Relaxed structures from a DFT study of these cases:
- the reaction O-H* + Ru(acac)3 → O-Ru(acac)2* + Hacac (Ru(acac)3 = tris(acetylacetonato)ruthenium) at a full inhibitor layer of (dimethylamino)trimethylsilane (bound by SiMe3(NMe2) + H* → SiC3H9* + C2H7N; 2.8 per nm²), less one molecule per cell, on amorphous SiO2 with 4.1 OH per nm²
- tris(acetylacetonato)ruthenium adsorbed on a full inhibitor layer of (dimethylamino)trimethylsilane (bound by SiMe3(NMe2) + H* → SiC3H9* + C2H7N; 2.8 per nm²), less one molecule per cell, on amorphous SiO2 with 4.1 OH per nm²
- the reaction O-[C3H9Si]* + Ru(acac)3 → O-Ru(acac)2* + [C3H9Si]acac (Ru(acac)3 = tris(acetylacetonato)ruthenium) at a full inhibitor layer of (dimethylamino)trimethylsilane (bound by SiMe3(NMe2) + H* → SiC3H9* + C2H7N; 2.8 per nm²), less one molecule per cell, on amorphous SiO2 with 4.1 OH per nm²
- the reaction O-H* + Ru(acac)3 → O-Ru(acac)2* + Hacac (Ru(acac)3 = tris(acetylacetonato)ruthenium) at a full inhibitor layer of (dimethylamino)trimethylsilane (bound by SiMe3(NMe2) + H* → SiC3H9* + C2H7N; 2.8 per nm²) on amorphous SiO2 with 4.1 OH per nm²
- tris(acetylacetonato)ruthenium adsorbed on a full inhibitor layer of (dimethylamino)trimethylsilane (bound by SiMe3(NMe2) + H* → SiC3H9* + C2H7N; 2.8 per nm²) on amorphous SiO2 with 4.1 OH per nm²
- the reaction O-[C3H9Si]* + Ru(acac)3 → O-Ru(acac)2* + [C3H9Si]acac (Ru(acac)3 = tris(acetylacetonato)ruthenium) at a full inhibitor layer of (dimethylamino)trimethylsilane (bound by SiMe3(NMe2) + H* → SiC3H9* + C2H7N; 2.8 per nm²) on amorphous SiO2 with 4.1 OH per nm²

They can include metastable forms and reference structures, such as a clean host or a free molecule. Learned potentials proposed many of the starting structures, and made any amorphous part.

A slab (C27H65O66RuSi33, net moment 1 μB), relaxed in r2SCAN+rVV10 with the first 34 atoms held:
192
Lattice="12.0481 0 0 -0.1842 12.0409 0 0 0 32.5" pbc="T T F"
H 6.495 8.504 6
H 1.397 2.37 6.221
H 5.891 4.253 6.189
H 11.44 11.547 6.236
O 0.269 11.591 6.618
O 0.771 2.226 6.933
O 8.161 3.645 7.092
H 10.633 4.226 7.212
Si 6.606 3.958 7.436
Si 6.571 8.685 7.449
Si 0.771 0.764 7.654
O 7.192 10.182 7.744
H 2.94 4.14 7.884
Si 9.444 3.98 8.027
O 5.941 2.668 8.148
O 7.549 7.546 8.092
O 5.076 8.57 8.086
O 2.237 0.405 8.21
O 6.488 5.182 8.481
O 9.145 0.083 8.704
O 11.695 0.874 8.784
O 9.067 5.368 8.81
O 3.884 10.753 8.875
O 9.703 2.679 8.951
Si 7.654 6.183 8.968
Si 7.948 10.878 9.001
Si 3.326 0.06 9.347
Si 10.2 1.178 9.301
Si 4.285 9.267 9.312
O 8.806 9.659 9.647
O 2.968 8.441 9.835
O 6.863 11.426 10.101
O 5.329 9.28 10.562
O 2.308 11.819 10.685
Si 3.001 4.301 9.329
O 3.009 5.897 9.463
O 4.471 1.163 9.664
Si 5.354 2.521 9.657
O 4.365 3.743 9.988
O 1.784 3.609 10.149
O 7.31 6.464 10.517
Si 2.851 7.022 10.581
O 6.544 2.655 10.756
O 10.341 1.106 10.909
Si 9.222 9.496 11.208
O 1.415 6.778 11.301
O 10.696 10.065 11.467
O 11.748 3.265 11.598
O 4.146 7.03 11.576
Si 1.317 3.324 11.678
O 9.034 7.98 11.709
Si 7.114 11.475 11.718
O 9.044 3.178 11.781
Si 10.455 2.362 11.944
Si 7.702 7.086 11.945
Si 4.987 8.393 11.912
Si 7.592 2.466 11.973
Si 2.019 0.309 12.129
O 7.889 0.883 12.056
O 8.213 10.378 12.094
O 2.005 1.939 12.208
O 0.332 11.863 12.388
O 6.426 7.957 12.526
O 1.755 4.574 12.647
Si 1.207 6.109 12.776
Si 11.403 10.655 12.796
O 5.923 11.203 12.787
O 4 9.246 12.862
O 8.041 5.962 13.037
O 2.79 11.642 13.235
O 0.228 9.391 13.308
O 10.695 1.84 13.445
O 7.029 2.858 13.442
O 11.772 6.057 13.432
O 1.961 7.217 13.716
Si 3.375 10.293 13.925
O 10.339 11.289 13.864
Si 1.141 8.511 14.315
Si 5.935 11.303 14.432
Si 10.179 0.73 14.502
Si 8.388 6.093 14.627
O 6.056 0.826 14.816
O 8.621 1.1 14.771
Si 7.232 1.928 14.774
H 4.214 3.085 14.835
O 9.755 6.954 14.799
H 6.688 7.515 14.817
O 2.268 9.538 14.835
H 4.853 4.733 14.871
Si 11.303 6.536 14.939
O 4.532 10.698 14.957
H 1.837 1.088 15.079
O 7.132 10.514 15.147
O 8.72 4.694 15.32
O 7.147 6.86 15.353
O 0.106 7.875 15.376
C 4.441 3.931 15.49
H 1.187 2.624 15.654
H 8.043 4.117 15.716
O 10.886 0.839 15.929
H 3.493 4.278 15.909
C 1.532 1.638 15.974
O 11.621 5.416 16.038
H 9.875 9.838 15.986
O 7.024 2.854 16.083
H 0.052 10.336 16.203
H 3.561 8.121 16.332
H 2.428 1.77 16.584
H 2.413 6.808 16.604
H 9.133 8.388 16.643
H 4.142 6.479 16.712
Si 5.623 3.431 16.839
C 9.225 9.465 16.779
Si 7.571 10.291 16.756
Si 0.197 0.686 16.857
C 3.376 7.225 16.919
H 1.568 10.816 16.946
C 0.485 10.933 17.006
H 6.162 8.281 17.124
H 8.708 0.493 17.325
H 4.625 1.197 17.333
H 6.622 5.646 17.326
H 6.954 0.476 17.536
C 6.269 9.263 17.589
H 5.299 9.762 17.565
C 7.679 11.925 17.647
H 9.888 3.572 17.678
Si 11.641 5.347 17.707
H 9.72 9.653 17.735
H 1.225 3.464 17.782
C 4.88 2.094 17.903
C 6.202 4.823 17.908
H 0.146 10.491 17.946
H 2.027 5.024 17.986
H 9.221 5.155 18.043
H 0.447 7.664 18.043
H 2.799 9.541 18.033
C 1.133 4.449 18.234
C 10.069 4.494 18.236
H 10.742 7.607 18.219
H 3.964 2.484 18.361
C 11.666 7.064 18.425
C 3.344 7.528 18.386
H 5.376 5.219 18.503
C 11.823 1.282 18.569
H 11.462 2.306 18.613
H 6.967 4.455 18.598
H 6.522 9.1 18.641
H 5.557 1.809 18.712
H 7.8 11.717 18.716
C 3.036 8.829 18.811
H 11.047 0.63 18.981
H 0.649 1.205 19.222
O 3.618 6.553 19.151
H 1.145 4.332 19.322
H 10.076 4.258 19.304
H 11.796 6.994 19.508
H 2.51 11.29 19.478
H 8.18 6.74 19.891
C 3.11 9.314 20.111
C 2.842 10.767 20.374
H 3.755 11.239 20.746
O 5.713 6.974 20.929
H 4.455 2.17 21.003
C 8.015 6.567 20.959
C 6.602 6.098 21.155
Ru 3.74 6.665 21.159
O 3.442 8.641 21.152
H 2.088 10.865 21.157
O 3.987 4.689 21.254
H 8.745 5.839 21.307
O 1.769 6.35 21.272
C 5.114 4.129 21.509
C 6.356 4.757 21.502
H 11.561 5.163 21.533
H 8.164 7.519 21.469
H 7.221 4.133 21.684
C 5.012 2.662 21.803
H 5.987 2.191 21.912
H 11.24 6.861 21.854
C 11.728 5.967 22.253
C 1.153 6.223 22.385
H 4.44 2.522 22.723
O 4.005 6.758 23.132
H 11.264 5.711 23.202
C 1.724 6.313 23.66
C 3.064 6.569 23.973
H 1.052 6.178 24.497
C 3.497 6.629 25.409
H 4.199 5.816 25.607
H 4.032 7.563 25.586
H 2.659 6.552 26.097

A slab (C27H65O66RuSi33, net moment 1 μB), relaxed in r2SCAN+rVV10 with the first 34 atoms held:
192
Lattice="12.0481 0 0 -0.1842 12.0409 0 0 0 32.5" pbc="T T F"
H 6.495 8.504 6
H 1.397 2.37 6.221
H 5.891 4.253 6.189
H 11.44 11.547 6.236
O 0.269 11.591 6.618
O 0.771 2.226 6.933
O 8.161 3.645 7.092
H 10.633 4.226 7.212
Si 6.606 3.958 7.436
Si 6.571 8.685 7.449
Si 0.771 0.764 7.654
O 7.192 10.182 7.744
H 2.94 4.14 7.884
Si 9.444 3.98 8.027
O 5.941 2.668 8.148
O 7.549 7.546 8.092
O 5.076 8.57 8.086
O 2.237 0.405 8.21
O 6.488 5.182 8.481
O 9.145 0.083 8.704
O 11.695 0.874 8.784
O 9.067 5.368 8.81
O 3.884 10.753 8.875
O 9.703 2.679 8.951
Si 7.654 6.183 8.968
Si 7.948 10.878 9.001
Si 3.326 0.06 9.347
Si 10.2 1.178 9.301
Si 4.285 9.267 9.312
O 8.806 9.659 9.647
O 2.968 8.441 9.835
O 6.863 11.426 10.101
O 5.329 9.28 10.562
O 2.308 11.819 10.685
Si 3.005 4.3 9.327
O 3.017 5.896 9.455
O 4.47 1.162 9.663
Si 5.354 2.519 9.657
O 4.368 3.743 9.988
O 1.788 3.603 10.143
O 7.304 6.46 10.516
Si 2.852 7.019 10.573
O 6.541 2.649 10.759
O 10.337 1.105 10.91
Si 9.215 9.495 11.212
O 1.41 6.769 11.279
O 10.685 10.06 11.499
O 11.741 3.268 11.573
O 4.144 7.027 11.574
Si 1.31 3.316 11.668
O 9.027 7.976 11.705
Si 7.109 11.477 11.721
O 9.038 3.183 11.771
Si 10.449 2.37 11.933
Si 7.692 7.086 11.943
Si 4.983 8.392 11.909
Si 7.59 2.467 11.975
Si 2.011 0.298 12.131
O 7.889 0.883 12.065
O 8.203 10.375 12.096
O 1.986 1.929 12.204
O 0.33 11.839 12.398
O 6.423 7.964 12.523
O 1.742 4.567 12.638
Si 1.192 6.103 12.752
Si 11.385 10.653 12.832
O 5.917 11.21 12.79
O 3.999 9.247 12.856
O 8.017 5.969 13.044
O 2.78 11.632 13.241
O 10.694 1.866 13.439
O 7.034 2.867 13.445
O 11.751 6.063 13.392
O 0.179 9.38 13.378
O 1.949 7.205 13.692
Si 3.37 10.282 13.926
O 10.337 11.325 13.894
Si 1.131 8.479 14.332
Si 5.926 11.316 14.436
Si 10.189 0.774 14.519
Si 8.359 6.141 14.631
O 6.053 0.84 14.815
O 8.63 1.132 14.798
Si 7.228 1.943 14.782
O 9.744 6.983 14.774
H 6.703 7.618 14.819
O 2.274 9.502 14.825
H 1.848 1.331 14.93
H 4.21 3.328 14.87
Si 11.277 6.505 14.907
H 4.951 4.929 15.006
O 4.526 10.7 14.957
O 7.125 10.541 15.163
O 7.135 6.939 15.349
O 8.669 4.755 15.356
O 0.131 7.793 15.403
H 1.16 2.793 15.635
C 4.491 4.116 15.575
H 7.987 4.152 15.704
O 10.924 0.929 15.933
C 1.56 1.802 15.873
H 0.306 10.527 15.873
H 3.569 4.498 16.022
O 11.51 5.315 15.951
O 7.01 2.873 16.084
H 9.983 10.217 16.186
H 9.29 8.609 16.324
H 2.472 1.935 16.457
H 2.709 6.949 16.452
H 3.646 8.434 16.521
Si 0.299 0.774 16.771
H 4.453 6.869 16.781
C 9.284 9.607 16.758
Si 7.596 10.353 16.767
C 0.547 11.012 16.816
Si 5.644 3.471 16.886
C 3.545 7.441 16.958
H 1.607 10.852 17.019
H 6.244 8.308 17.159
H 8.657 0.592 17.332
H 4.58 1.24 17.271
H 10.166 2.95 17.336
H 6.823 5.563 17.511
H 6.91 0.503 17.581
Si 11.355 5.133 17.601
C 6.363 9.276 17.644
H -0.034 10.51 17.592
H 5.382 9.754 17.718
C 7.659 11.987 17.663
H 1.438 3.846 17.774
H 9.087 4.258 17.798
H 9.658 9.535 17.783
C 4.832 2.115 17.875
C 10.075 3.834 17.969
C 6.297 4.76 18.035
H 11.383 7.582 18.017
H 1.675 5.57 18.054
H 9.732 6.949 18.083
H 1.607 8.801 18.12
C 1.006 4.73 18.246
H 3.908 2.512 18.308
C 10.772 6.74 18.346
C 3.273 7.541 18.43
C 0.075 1.261 18.554
H 5.49 5.217 18.609
H 5.467 1.795 18.704
H 0.028 2.329 18.746
H 6.984 4.295 18.747
H 6.712 9.08 18.662
H 7.813 11.773 18.726
C 2.177 8.278 18.876
H 11.219 0.798 18.958
H 10.129 3.515 19.013
H 0.927 0.855 19.109
O 4.079 6.88 19.175
H 1.011 4.574 19.328
H 10.835 6.686 19.437
H -0.118 9.365 19.608
H 8.373 5.651 20.162
C 1.67 8.291 20.185
H 5.81 10.954 20.365
C 0.448 9.105 20.5
H 2.056 2.739 21.004
O 3.28 4.971 21.039
H 0.764 10.027 20.996
H 3.755 2.299 21.067
C 8.164 5.939 21.196
O 5.823 6.035 21.175
C 6.891 6.734 21.234
Ru 4 6.851 21.162
O 2.151 7.647 21.17
H 11.86 8.561 21.198
O 4.652 8.735 21.227
C 6.96 8.132 21.299
H 7.952 8.56 21.35
C 5.891 9.037 21.28
C 6.166 10.513 21.3
H 7.224 10.736 21.419
C 2.938 2.738 21.647
H 9.013 6.508 21.57
H 8.045 5.022 21.773
C 3.302 4.15 22.006
H 5.601 10.978 22.11
H 2.757 2.119 22.523
O 3.998 6.818 23.157
C 3.619 4.469 23.339
C 3.906 5.738 23.84
H 3.573 3.661 24.056
C 4.114 5.928 25.314
H 5.098 6.369 25.482
H 3.378 6.64 25.692
H 4.034 4.996 25.868

A slab (C27H65O66RuSi33, net moment 1 μB), relaxed in r2SCAN+rVV10 with the first 34 atoms held:
192
Lattice="12.0481 0 0 -0.1842 12.0409 0 0 0 32.5" pbc="T T F"
H 6.495 8.504 6
H 1.397 2.37 6.221
H 5.891 4.253 6.189
H 11.44 11.547 6.236
O 0.269 11.591 6.618
O 0.771 2.226 6.933
O 8.161 3.645 7.092
H 10.633 4.226 7.212
Si 6.606 3.958 7.436
Si 6.571 8.685 7.449
Si 0.771 0.764 7.654
O 7.192 10.182 7.744
H 2.94 4.14 7.884
Si 9.444 3.98 8.027
O 5.941 2.668 8.148
O 7.549 7.546 8.092
O 5.076 8.57 8.086
O 2.237 0.405 8.21
O 6.488 5.182 8.481
O 9.145 0.083 8.704
O 11.695 0.874 8.784
O 9.067 5.368 8.81
O 3.884 10.753 8.875
O 9.703 2.679 8.951
Si 7.654 6.183 8.968
Si 7.948 10.878 9.001
Si 3.326 0.06 9.347
Si 10.2 1.178 9.301
Si 4.285 9.267 9.312
O 8.806 9.659 9.647
O 2.968 8.441 9.835
O 6.863 11.426 10.101
O 5.329 9.28 10.562
O 2.308 11.819 10.685
Si 3.004 4.3 9.33
O 3.01 5.896 9.463
O 4.472 1.162 9.664
Si 5.357 2.519 9.659
O 4.37 3.742 9.991
O 1.788 3.605 10.15
O 7.304 6.464 10.515
Si 2.853 7.021 10.579
O 6.549 2.648 10.758
O 10.34 1.1 10.91
Si 9.22 9.492 11.208
O 1.416 6.781 11.299
O 10.693 10.062 11.472
O 11.75 3.255 11.599
O 4.148 7.028 11.575
Si 1.319 3.319 11.679
O 9.035 7.973 11.705
Si 7.112 11.472 11.72
O 9.049 3.171 11.786
Si 10.458 2.352 11.948
Si 7.698 7.085 11.942
Si 4.987 8.393 11.911
Si 7.597 2.461 11.976
Si 2.017 0.306 12.13
O 7.894 0.877 12.064
O 8.206 10.369 12.095
O 2.007 1.936 12.212
O 0.328 11.862 12.389
O 6.428 7.963 12.524
O 1.75 4.572 12.647
Si 1.201 6.108 12.771
Si 11.403 10.651 12.8
O 5.921 11.207 12.791
O 4.003 9.241 12.867
O 8.021 5.958 13.036
O 2.788 11.63 13.23
O 0.236 9.389 13.305
O 7.036 2.856 13.445
O 11.758 6.069 13.406
O 10.702 1.829 13.45
O 1.959 7.207 13.718
Si 3.375 10.286 13.929
O 10.339 11.28 13.873
Si 1.142 8.503 14.313
Si 5.933 11.308 14.437
Si 10.19 0.724 14.516
Si 8.364 6.125 14.624
O 6.069 0.83 14.827
O 8.637 1.113 14.796
Si 7.241 1.935 14.783
H 4.189 3.208 14.828
O 9.736 6.985 14.763
H 6.684 7.57 14.79
O 2.269 9.529 14.839
H 4.912 4.822 14.871
Si 11.276 6.543 14.911
O 4.527 10.708 14.96
H 1.931 0.838 15.108
O 7.124 10.512 15.156
O 8.694 4.743 15.349
O 7.127 6.911 15.336
O 0.097 7.867 15.365
C 4.465 4.037 15.487
H 1.312 2.419 15.585
H 8.021 4.142 15.719
O 10.915 0.821 15.936
H 3.54 4.431 15.918
C 1.615 1.439 15.964
O 11.56 5.407 15.998
O 7.023 2.877 16.08
H 9.815 9.697 16.05
H 0.013 10.231 16.198
H 2.494 1.577 16.596
H 8.995 8.298 16.731
Si 5.628 3.483 16.83
C 9.136 9.372 16.841
Si 7.525 10.28 16.774
Si 0.223 0.585 16.859
H 3.897 6.817 16.878
H 3.303 8.498 16.854
H 2.166 7.152 16.952
C 0.385 10.804 17.046
H 5.985 8.363 17.104
H 1.458 10.617 17.122
H 8.752 0.447 17.329
H 4.646 1.24 17.297
C 3.151 7.507 17.274
H 6.651 5.683 17.353
H 7 0.503 17.55
H 9.966 3.392 17.594
H 1.273 3.465 17.575
C 6.158 9.321 17.596
H 5.222 9.884 17.598
Si 11.612 5.267 17.66
C 7.7 11.914 17.657
H 2.016 5.044 17.827
H 9.625 9.558 17.801
C 4.867 2.142 17.872
C 6.211 4.86 17.92
H 0.069 7.701 17.89
H -0.096 10.396 17.938
H 9.215 4.923 18.023
C 1.161 4.418 18.09
C 10.101 4.304 18.18
H 3.931 2.525 18.294
H 5.375 5.258 18.501
C 11.562 6.954 18.46
C 11.919 1.226 18.571
H 11.689 2.286 18.622
H 6.956 4.478 18.623
H 10.538 7.319 18.568
H 6.419 9.112 18.638
H 5.519 1.876 18.706
H 7.822 11.702 18.724
C 3.203 7.518 18.771
H 2.708 9.581 18.859
H 11.073 0.672 18.989
H 0.736 1.041 19.216
H 10.14 4.032 19.239
H 1.235 4.242 19.167
O 3.481 6.406 19.318
H -0.03 6.893 19.452
C 2.956 8.718 19.461
H 3.468 1.609 20.519
H 8.031 5.837 20.529
H 2.565 11.009 20.65
C 3.097 8.922 20.829
O 3.45 4.103 21.041
C 4.452 3.338 21.283
H 11.129 5.111 21.321
O 1.506 6.051 21.277
Ru 3.505 6.084 21.306
O 5.518 6.112 21.251
H 4.989 1.244 21.37
C 4.107 1.881 21.36
C 6.24 5.079 21.394
C 2.881 10.29 21.404
C 5.768 3.755 21.467
C 7.717 5.339 21.45
H 6.509 2.981 21.616
H 8.292 4.424 21.574
H 11.053 6.817 21.723
O 3.444 8.039 21.695
H 3.805 10.639 21.871
C 11.372 5.841 22.097
H 2.128 10.232 22.193
H 3.531 1.706 22.273
C 0.807 5.846 22.329
H 7.932 6.021 22.275
H 10.815 5.605 23.001
O 3.657 5.76 23.269
C 1.301 5.636 23.621
C 2.642 5.603 24.025
H 0.562 5.479 24.395
H 3.639 4.499 25.549
C 2.978 5.365 25.469
H 3.529 6.224 25.857
H 2.092 5.201 26.079

A slab (C12H44O60Si33), relaxed in r2SCAN+rVV10 with the first 34 atoms held:
149
Lattice="12.0481 0 0 -0.1842 12.0409 0 0 0 27.5" pbc="T T F"
H 6.495 8.504 6
H 1.397 2.37 6.221
H 5.891 4.253 6.189
H 11.44 11.547 6.235
O 0.269 11.591 6.618
O 0.771 2.226 6.933
O 8.161 3.645 7.092
H 10.633 4.226 7.212
Si 6.606 3.958 7.436
Si 6.571 8.685 7.449
Si 0.771 0.764 7.654
O 7.192 10.182 7.743
H 2.94 4.14 7.884
Si 9.444 3.98 8.027
O 5.941 2.668 8.148
O 7.549 7.546 8.092
O 5.076 8.57 8.086
O 2.237 0.405 8.21
O 6.488 5.182 8.481
O 9.145 0.083 8.704
O 11.695 0.874 8.784
O 9.067 5.368 8.81
O 3.884 10.753 8.875
O 9.703 2.679 8.951
Si 7.654 6.183 8.968
Si 7.948 10.878 9
Si 3.326 0.06 9.347
Si 10.2 1.178 9.301
Si 4.285 9.267 9.312
O 8.806 9.659 9.647
O 2.968 8.441 9.835
O 6.863 11.426 10.101
O 5.329 9.28 10.562
O 2.308 11.819 10.685
Si 3.007 4.298 9.329
O 3.021 5.894 9.456
O 4.472 1.162 9.663
Si 5.357 2.518 9.658
O 4.371 3.741 9.989
O 1.792 3.605 10.152
O 7.297 6.458 10.515
Si 2.855 7.019 10.572
O 6.545 2.646 10.762
O 10.333 1.096 10.909
Si 9.211 9.49 11.214
O 1.413 6.775 11.277
O 10.683 10.047 11.503
O 11.747 3.249 11.583
O 4.143 7.03 11.575
Si 1.315 3.314 11.677
O 9.021 7.971 11.704
Si 7.109 11.478 11.718
O 9.048 3.176 11.77
Si 10.454 2.354 11.94
Si 7.687 7.08 11.941
Si 4.981 8.394 11.912
Si 7.599 2.466 11.975
Si 2.001 0.297 12.127
O 7.891 0.881 12.073
O 8.198 10.372 12.097
O 1.999 1.929 12.213
O 0.306 11.865 12.373
O 6.421 7.961 12.524
O 1.73 4.572 12.646
Si 1.185 6.111 12.749
Si 11.393 10.657 12.823
O 5.904 11.219 12.773
O 4.004 9.238 12.877
O 8.007 5.954 13.038
O 2.746 11.599 13.232
O 10.689 1.846 13.447
O 7.056 2.875 13.448
O 11.73 6.092 13.359
O 0.235 9.412 13.353
O 1.942 7.204 13.7
Si 3.359 10.272 13.942
O 10.34 11.303 13.898
Si 1.139 8.49 14.335
Si 5.914 11.328 14.417
Si 10.192 0.751 14.53
Si 8.339 6.151 14.625
H 6.661 7.602 14.745
O 6.065 0.85 14.804
O 8.638 1.132 14.822
Si 7.243 1.95 14.784
H 4.145 3.1 14.785
H 4.897 4.7 14.761
O 9.721 6.998 14.754
Si 11.256 6.535 14.874
O 2.285 9.489 14.871
H 1.924 0.801 15.018
O 4.509 10.742 14.951
O 7.1 10.526 15.139
O 7.104 6.96 15.311
C 4.425 3.954 15.406
O 8.651 4.789 15.395
O 0.095 7.828 15.373
H 1.367 2.381 15.558
H 7.971 4.176 15.729
H 3.503 4.391 15.8
O 10.931 0.882 15.943
C 1.652 1.382 15.9
O 11.525 5.35 15.914
O 6.996 2.888 16.082
H -0.023 10.251 16.083
H 9.752 9.689 16.185
H 2.553 1.475 16.509
H 8.851 8.268 16.696
Si 0.255 0.573 16.822
Si 5.566 3.456 16.787
Si 7.425 10.274 16.769
C 9.006 9.326 16.895
H 5.826 8.394 17.019
C 0.282 10.775 16.986
H 1.32 10.508 17.195
H 4.668 1.19 17.29
H 6.48 5.714 17.268
H 8.72 0.388 17.359
H 10.195 3.113 17.445
H 1.544 3.708 17.424
H 6.968 0.531 17.514
C 5.999 9.345 17.527
H 5.074 9.924 17.494
Si 11.578 5.181 17.566
H 1.963 5.4 17.701
C 7.629 11.9 17.659
H 11.711 10.39 17.799
C 4.841 2.111 17.851
H 9.264 4.525 17.927
C 6.059 4.894 17.852
H 9.418 9.433 17.901
C 1.26 4.607 17.971
C 10.218 4.013 18.062
H -0.027 7.575 18.087
H 10.299 7.211 18.19
H 3.883 2.447 18.258
H 5.182 5.28 18.379
C 11.296 6.822 18.402
C 0.056 1.232 18.55
H 0.099 2.314 18.629
H 6.789 4.589 18.605
H 6.222 9.123 18.575
H 5.494 1.881 18.695
H 7.7 11.696 18.732
H 11.155 0.897 18.977
H 1.381 4.408 19.039
H 10.298 3.713 19.109
H 0.859 0.817 19.168
H 11.378 6.702 19.486

A slab (C24H57O66RuSi32, net moment 1 μB), relaxed in r2SCAN+rVV10 with the first 34 atoms held:
180
Lattice="12.0481 0 0 -0.1842 12.0409 0 0 0 32.5" pbc="T T F"
H 6.495 8.504 6
H 1.397 2.37 6.221
H 5.891 4.253 6.189
H 11.44 11.547 6.236
O 0.269 11.591 6.618
O 0.771 2.226 6.933
O 8.161 3.645 7.092
H 10.633 4.226 7.212
Si 6.606 3.958 7.436
Si 6.571 8.685 7.449
Si 0.771 0.764 7.654
O 7.192 10.182 7.744
H 2.94 4.14 7.884
Si 9.444 3.98 8.027
O 5.941 2.668 8.148
O 7.549 7.546 8.092
O 5.076 8.57 8.086
O 2.237 0.405 8.21
O 6.488 5.182 8.481
O 9.145 0.083 8.704
O 11.695 0.874 8.784
O 9.067 5.368 8.81
O 3.884 10.753 8.875
O 9.703 2.679 8.951
Si 7.654 6.183 8.968
Si 7.948 10.878 9.001
Si 3.326 0.06 9.347
Si 10.2 1.178 9.301
Si 4.285 9.267 9.312
O 8.806 9.659 9.647
O 2.968 8.441 9.835
O 6.863 11.426 10.101
O 5.329 9.28 10.562
O 2.308 11.819 10.685
Si 3.016 4.302 9.326
O 3.053 5.899 9.446
O 4.473 1.159 9.661
Si 5.358 2.514 9.659
O 4.373 3.737 9.992
O 1.794 3.625 10.148
O 7.286 6.456 10.513
Si 2.865 7.017 10.564
O 6.54 2.639 10.767
O 10.334 1.097 10.907
O 1.415 6.771 11.245
Si 9.21 9.478 11.211
O 11.734 3.271 11.549
O 10.688 10.022 11.495
O 4.139 7.037 11.584
Si 1.301 3.326 11.665
O 9.007 7.959 11.704
Si 7.112 11.472 11.722
O 9.039 3.182 11.756
Si 10.449 2.369 11.919
Si 7.667 7.079 11.941
Si 4.97 8.407 11.919
Si 7.598 2.458 11.976
Si 1.997 0.299 12.128
O 7.899 0.875 12.067
O 8.201 10.364 12.094
O 1.974 1.933 12.196
O 0.31 11.84 12.364
O 6.41 7.968 12.53
O 1.702 4.583 12.643
Si 1.173 6.129 12.719
Si 11.385 10.645 12.816
O 5.921 11.211 12.795
O 3.985 9.257 12.874
O 7.968 5.946 13.042
O 11.707 6.156 13.294
O 2.741 11.626 13.255
O 10.699 1.872 13.424
O 0.196 9.395 13.382
O 7.072 2.857 13.457
O 1.937 7.215 13.676
O 10.324 11.31 13.861
Si 3.351 10.288 13.952
Si 1.128 8.483 14.34
Si 5.933 11.31 14.442
Si 10.227 0.759 14.501
Si 8.328 6.163 14.617
O 9.689 7.046 14.696
O 6.097 0.833 14.833
O 8.674 1.116 14.815
Si 7.275 1.931 14.793
H 4.387 3.385 14.762
Si 11.218 6.549 14.819
H 6.637 7.586 14.817
H 1.929 1.73 14.935
H 5.123 4.987 14.928
O 2.263 9.501 14.872
O 4.517 10.728 14.96
O 7.116 10.501 15.163
H 0.963 3.181 15.273
O 7.094 6.923 15.347
O 8.713 4.803 15.39
O 0.11 7.769 15.383
C 4.632 4.178 15.475
C 1.465 2.323 15.727
H 8.055 4.15 15.715
O 11.378 5.299 15.829
O 11.032 0.887 15.867
H 3.689 4.56 15.869
H 10.561 4.777 15.884
O 7.091 2.887 16.083
H 2.645 6.643 16.126
H 9.951 10.064 16.281
H 2.271 2.711 16.356
H 9.208 8.478 16.48
H 1.148 11.147 16.493
Si 0.3 1.33 16.776
Si 5.707 3.525 16.847
Si 7.54 10.289 16.78
C 9.213 9.499 16.856
H 4.168 6.761 17.034
C 3.104 6.984 17.056
H 2.969 8.068 17.104
H 6.133 8.268 17.144
H 4.51 1.368 17.168
H 8.649 0.499 17.349
C 0.925 11.793 17.346
H 6.891 0.473 17.535
H 6.834 5.653 17.457
H 5.247 9.749 17.536
C 6.221 9.256 17.595
H 0.553 7.031 17.678
C 7.617 11.929 17.663
C 4.833 2.196 17.804
H 11.216 3.25 17.821
H 9.55 9.478 17.897
H 1.871 11.998 17.853
C 6.375 4.819 17.99
H 0.286 11.23 18.03
C 11.726 2.357 18.195
C 2.459 6.338 18.248
H 3.953 2.637 18.284
C 1.089 6.492 18.446
H 10.522 6.428 18.476
H 5.462 1.801 18.605
H 5.564 5.209 18.609
H 7.124 4.373 18.651
H 6.457 9.112 18.653
H 7.727 11.733 18.735
H 11.024 1.804 18.824
H 0.504 2.702 18.824
O 3.252 5.663 19.001
C 10.876 6.038 19.429
C 0.324 5.924 19.473
H 10.435 5.056 19.611
H 3.347 0.76 20.045
H 1.591 0.755 20.111
H 10.54 6.697 20.235
O 2.697 3.206 20.417
H 3.005 9.613 20.404
O 0.783 5.291 20.481
H 7.51 6.065 20.64
C 2.493 0.892 20.712
Ru 2.744 5.181 20.863
O 4.704 4.986 21.246
O 2.725 7.136 21.222
C 2.497 2.284 21.273
C 5.487 5.987 21.328
C 5.099 7.337 21.291
C 3.798 7.836 21.261
C 3.561 9.317 21.297
H 4.487 9.885 21.348
H 5.898 8.065 21.356
H 2.51 0.134 21.491
H 7.089 4.59 21.536
C 6.947 5.667 21.487
H 2.935 9.563 22.158
H 7.347 6.13 22.391
C 2.255 2.466 22.641
O 2.313 4.842 22.8
H 2.103 1.572 23.229
C 2.164 3.688 23.316
C 1.861 3.701 24.786
H 0.927 4.241 24.953
H 1.778 2.7 25.201
H 2.645 4.251 25.309
